Relaxed point defects in Al2GaSiZnN5 (P21)

Each is one defect in a periodic cell, named by the atoms that it adds and removes. Nearby atoms may have rearranged, and its site needn't be the most stable one. Unless it was free, the lattice is the bulk crystal's, which may come from another functional.

Hf in place of one Al atom (Al31Ga16HfN80Si16Zn16, atomic moments summing to 0.6 μB), relaxed in HSE06:
160
Lattice="6.2561 -10.0936 0.0028 6.2561 10.0936 0.0028 -1.5584 0 13.3551" pbc="T T T"
N 3.016 -0.579 0.834
N 6.438 9.454 0.827
Al 6.255 -7.571 0.894
N 6.44 -5.684 0.873
Ga 3.149 -2.512 0.893
Al 6.246 -2.516 0.904
Ga 9.394 -2.517 0.92
N 6.437 -0.632 0.874
N 9.23 -0.58 0.936
Ga 3.152 2.529 0.904
Al 6.253 2.517 0.898
Ga 9.399 2.53 0.914
N 6.445 4.402 0.865
N 2.975 4.465 0.926
N 9.239 4.462 0.924
Al 6.252 7.565 0.889
N 7.783 -3.291 1.638
Si 1.597 -0.008 1.624
N 1.538 1.74 1.618
N 7.792 1.754 1.64
N 7.793 6.787 1.607
Si 7.809 -5.031 1.739
Si 7.803 0.012 1.745
Si 7.814 5.051 1.729
Zn 4.717 -5.02 1.78
Zn 4.703 -0.002 1.812
Zn 10.976 -0.001 1.771
Zn 4.723 5.041 1.782
N 4.729 -2.979 1.935
N 4.741 2.052 1.928
N 10.999 2.05 1.937
N 4.739 7.086 1.924
N 1.649 -0.585 3.234
N 7.779 -5.504 3.43
N 7.758 -0.461 3.435
N 7.78 4.593 3.429
Zn 1.571 -2.591 3.498
Zn 7.788 -2.52 3.533
Zn 7.794 2.533 3.527
Zn 1.596 2.556 3.503
Si 4.675 -7.504 3.591
Si 4.69 -2.488 3.618
N 10.9 -0.803 3.646
Si 4.717 2.549 3.603
Si 4.673 7.556 3.602
N 4.701 -5.775 3.652
N 4.685 -0.748 3.694
N 4.727 4.294 3.661
Ga 3.129 -5.029 4.45
Al 6.233 -5.035 4.427
Hf 0.133 0.025 4.435
Al 6.215 0.007 4.435
Ga 9.353 0.011 4.449
N 3.296 1.99 4.437
N 9.534 1.967 4.442
Ga 3.135 5.039 4.448
Al 6.241 5.059 4.427
N 6.091 -8.06 4.457
N 3.275 -3.091 4.458
N 6.084 -3.142 4.461
N 9.516 -3.108 4.451
Ga 3.068 0.027 4.521
N 6.099 1.904 4.46
N 6.087 6.968 4.466
N 6.275 -5.631 6.213
Al 6.229 -2.513 6.24
Al 9.4 -2.521 6.242
N 6.282 -0.605 6.211
Al 3.148 2.528 6.237
Al 6.23 2.536 6.235
Al 9.408 2.534 6.24
N 6.273 4.446 6.206
Al 6.243 -7.519 6.275
N 3.127 -5.667 6.309
Al 3.162 -2.529 6.258
N -0.046 -0.691 6.348
N 9.366 -0.617 6.311
N 3.117 4.425 6.311
Al 6.212 7.522 6.283
N 3.18 -0.663 6.396
Al 4.723 -5.034 7.134
Al 7.804 -5.03 7.136
N 1.576 -3.162 7.059
N 7.826 -3.136 7.059
Al 1.564 0.012 7.083
Al 7.795 0.01 7.133
N 1.574 1.924 7.074
N 7.831 1.909 7.054
Al 4.711 5.039 7.133
Al 7.805 5.044 7.133
N 4.679 -8.18 7.154
N 4.69 -3.145 7.163
Al 4.746 0.004 7.151
Al 10.934 0.001 7.181
N 4.682 1.916 7.155
N 4.652 6.937 7.171
Al 4.713 -7.566 8.938
N 4.866 -5.678 8.904
N 7.679 -5.605 8.927
Ga 1.562 -2.505 8.913
Al 4.716 -2.518 8.933
Ga 7.814 -2.517 8.924
N 1.424 -0.556 8.908
N 4.883 -0.631 8.918
N 7.682 -0.564 8.925
Ga 1.565 2.533 8.931
Al 4.717 2.522 8.934
Ga 7.816 2.528 8.922
N 4.866 4.412 8.905
N 7.68 4.476 8.923
Al 4.705 7.567 8.943
N 4.839 9.462 8.933
N 6.232 -3.289 9.7
Si -0.003 0.013 9.738
N -0.026 1.757 9.69
N 6.237 1.755 9.697
N 6.234 6.802 9.688
Zn 3.155 -5.044 9.827
Si 6.252 -5.03 9.757
Zn 3.159 0.001 9.806
Si 6.26 0.013 9.765
Zn 9.398 0.004 9.846
Zn 3.157 5.047 9.831
Si 6.253 5.06 9.751
N 3.173 -2.994 9.917
N 9.42 -2.995 9.933
N 3.179 2.058 9.927
N 9.426 2.059 9.928
N 6.219 -5.522 11.432
N -0.033 -0.477 11.41
N 6.227 -0.475 11.439
N 6.222 4.57 11.427
Zn 6.235 -7.566 11.563
Si 3.151 -2.514 11.604
Zn 6.234 -2.521 11.571
Si 9.397 -2.517 11.62
Si 3.152 2.538 11.612
Zn 6.237 2.526 11.568
Si 9.402 2.536 11.617
Zn 6.236 7.573 11.561
N 3.171 -5.818 11.718
N 3.19 -0.775 11.692
N 9.416 -0.776 11.724
N 3.171 4.277 11.721
Ga 7.815 -5.041 12.439
N 1.727 -3.108 12.412
N 7.977 -3.106 12.435
Ga 1.581 0.013 12.376
Ga 7.814 0.006 12.446
Al 10.959 0 12.427
N 1.727 1.949 12.414
N 7.982 1.942 12.431
Ga 7.817 5.054 12.434
N 4.513 -8.208 12.482
Al 4.705 -5.046 12.457
N 4.512 -3.161 12.49
Al 4.707 -0.002 12.455
N 4.516 1.884 12.485
Al 4.708 5.045 12.453
N 4.512 6.928 12.48

Hf in place of one Al atom (Al31Ga16HfN80Si16Zn16, charge -1), loosely relaxed in HSE06:
160
Lattice="6.2561 -10.0936 0.0028 6.2561 10.0936 0.0028 -1.5584 0 13.3551" pbc="T T T"
N 3.007 -0.571 0.804
N 6.406 9.462 0.751
Al 6.255 -7.568 0.892
N 6.438 -5.678 0.876
Ga 3.141 -2.499 0.896
Al 6.237 -2.506 0.918
Ga 9.396 -2.512 0.929
N 6.419 -0.623 0.89
Ga 3.152 2.526 0.906
Al 6.252 2.514 0.903
Ga 9.404 2.529 0.922
N 6.448 4.396 0.863
N 2.976 4.468 0.928
N 9.244 4.461 0.925
Al 6.252 7.578 0.884
N 9.224 -0.577 0.951
N 7.78 -3.287 1.641
Si 1.559 -0.018 1.566
N 1.534 1.738 1.603
N 7.793 1.755 1.642
N 7.79 6.777 1.59
Si 7.81 -5.028 1.743
Si 7.816 5.048 1.726
Zn 4.715 -5.009 1.791
Si 7.792 0.013 1.758
Zn 10.988 -0.012 1.79
Zn 4.729 5.05 1.781
Zn 4.656 -0.001 1.857
N 11.003 2.049 1.936
N 4.742 2.056 1.932
N 4.743 7.091 1.925
N 4.718 -2.964 1.951
N 1.53 -0.668 3.1
N 7.783 -5.502 3.431
N 7.736 -0.457 3.447
N 7.788 4.589 3.427
Zn 1.57 -2.6 3.498
Zn 7.785 -2.516 3.543
Zn 1.619 2.541 3.507
Zn 7.804 2.527 3.534
Si 4.691 -7.513 3.595
Si 4.664 -2.467 3.641
Si 4.728 2.56 3.609
Si 4.677 7.565 3.608
N 4.707 -5.78 3.655
N 10.897 -0.804 3.656
N 4.613 -0.73 3.745
N 4.746 4.309 3.651
N 6.108 -8.065 4.45
Al 6.237 -5.033 4.428
Hf 0.218 0.015 4.433
Al 6.177 0.006 4.449
Ga 9.36 0 4.449
N 3.323 2.04 4.449
N 9.544 1.962 4.442
Ga 3.146 5.031 4.449
Al 6.251 5.062 4.43
Ga 3.135 -5.033 4.455
N 3.266 -3.1 4.48
N 6.074 -3.135 4.465
N 9.516 -3.113 4.452
N 6.11 1.908 4.463
N 6.083 6.956 4.473
Ga 2.922 0.045 4.66
N 6.289 -5.639 6.211
Al 6.232 -2.515 6.246
Al 9.407 -2.524 6.243
N 6.297 -0.607 6.225
Al 3.163 2.533 6.244
Al 6.239 2.533 6.238
Al 9.42 2.526 6.239
N 6.282 4.441 6.208
Al 6.263 -7.531 6.268
N 3.136 -5.677 6.315
Al 3.181 -2.539 6.294
N 9.367 -0.62 6.317
N 3.129 4.432 6.322
Al 6.219 7.524 6.284
N -0.06 -0.708 6.358
N 3.259 -0.731 6.582
Al 1.596 -0.002 7.015
Al 4.739 -5.052 7.136
Al 7.812 -5.033 7.139
N 1.578 -3.177 7.064
N 7.833 -3.138 7.063
Al 7.806 0.008 7.137
N 1.589 1.931 7.084
N 7.841 1.908 7.058
Al 4.721 5.04 7.137
Al 7.812 5.039 7.135
N 4.691 -8.181 7.153
N 4.717 -3.178 7.176
Al 4.785 0.002 7.203
Al 10.945 -0.006 7.172
N 4.702 1.919 7.169
N 4.656 6.932 7.176
Al 4.722 -7.568 8.935
N 4.874 -5.683 8.91
N 7.685 -5.603 8.933
Ga 1.568 -2.486 8.902
Al 4.723 -2.512 8.931
Ga 7.818 -2.516 8.925
N 7.693 -0.56 8.933
N 1.423 -0.546 8.897
Ga 1.573 2.529 8.927
Al 4.73 2.523 8.943
Ga 7.824 2.531 8.923
N 4.875 4.413 8.911
N 7.686 4.476 8.927
Al 4.711 7.571 8.941
N 4.838 9.466 8.933
N 4.918 -0.63 8.966
N 6.238 -3.286 9.709
Si 0.004 0.016 9.722
N -0.021 1.762 9.691
N 6.252 1.76 9.712
N 6.241 6.807 9.688
Zn 3.162 -5.036 9.823
Si 6.258 -5.027 9.76
Zn 3.162 -0.004 9.785
Si 6.283 0.017 9.795
Zn 9.404 0.01 9.837
Zn 3.163 5.048 9.83
Si 6.261 5.067 9.754
N 3.179 -2.989 9.917
N 9.425 -2.995 9.932
N 3.188 2.061 9.93
N 9.432 2.065 9.928
N 6.222 -5.515 11.437
N -0.031 -0.471 11.394
N 6.228 4.575 11.43
N 6.24 -0.469 11.467
Zn 6.241 -7.559 11.559
Si 3.154 -2.508 11.604
Zn 6.237 -2.515 11.579
Si 9.397 -2.514 11.617
Si 3.158 2.54 11.612
Zn 6.243 2.532 11.578
Si 9.405 2.547 11.615
Zn 6.239 7.581 11.559
N 3.174 -5.808 11.717
N 3.197 -0.77 11.686
N 9.405 -0.773 11.705
N 3.176 4.28 11.722
Ga 7.82 -5.037 12.444
N 1.731 -3.102 12.412
N 7.98 -3.102 12.44
Ga 1.584 0.019 12.358
Al 10.949 0.012 12.384
N 7.991 1.948 12.436
N 1.731 1.956 12.41
Ga 7.821 5.062 12.438
N 4.517 -8.195 12.471
Al 4.707 -5.038 12.462
N 4.512 -3.153 12.498
Al 4.705 0 12.467
Ga 7.823 0.011 12.467
N 4.52 1.887 12.488
Al 4.712 5.049 12.455
N 4.512 6.929 12.475
